Relaxed point defects in Hf3V11C12 (R-3)

Each is one defect in a periodic cell, named by the atoms that it adds and removes. Nearby atoms may have rearranged, and its site needn't be the most stable one. Unless it was free, the lattice is the bulk crystal's, which may come from another functional.

One interstitial H atom (C24HHf6V22), relaxed in r2SCAN with the lattice free:
53
Lattice="0 0 7.445 0 -9.1803 9.9266 7.9504 4.5901 9.9266" pbc="T T T"
V 0.007 -0.002 3.715
C 1.829 0.364 4.883
Hf 1.186 -1.421 6.107
V 3.403 0.553 6.287
C 0.598 -3.066 7.417
H 0.007 -0.002 7.438
C 2.956 -1.022 7.458
V 2.185 -2.665 8.589
V 0.007 -4.592 8.679
V 3.982 2.293 8.679
Hf 1.825 0.309 8.769
C 1.725 -4.252 9.931
C 5.599 2.545 9.94
C 1.235 -1.397 9.993
C 3.5 0.663 9.994
V 5.174 0.813 11.045
V 1.225 -5.964 11.071
V 0.713 -2.91 11.061
V 3.296 -4.069 11.275
V 2.878 -0.845 11.259
Hf 7.318 2.858 11.25
C 2.329 -2.694 12.326
C 2.829 -5.568 12.412
C 4.547 -0.639 12.39
C 0.602 -7.421 12.474
C 6.786 1.231 12.476
V 2.173 -7.117 13.543
V 6.08 -0.294 13.527
V 3.982 -2.297 13.642
V 5.792 2.523 13.741
V 1.885 -4.3 13.757
C 1.178 -5.825 14.808
C 7.363 2.828 14.809
C 3.417 -3.955 14.894
C 5.135 0.975 14.871
C 5.636 -1.899 14.958
Hf 0.647 -7.452 16.033
V 5.086 -3.749 16.024
V 4.668 -0.525 16.009
V 2.791 -5.407 16.238
V 7.252 -1.684 16.223
V 6.74 1.37 16.213
C 2.365 -7.138 17.344
C 4.465 -5.256 17.289
C 6.73 -3.196 17.291
C 6.239 -0.341 17.353
Hf 6.139 -4.903 18.515
V 5.779 -1.928 18.695
C 5.008 -3.572 19.825
C 7.366 -1.528 19.867
V 4.562 -5.146 20.997
Hf 6.779 -3.173 21.177
C 6.135 -4.957 22.401
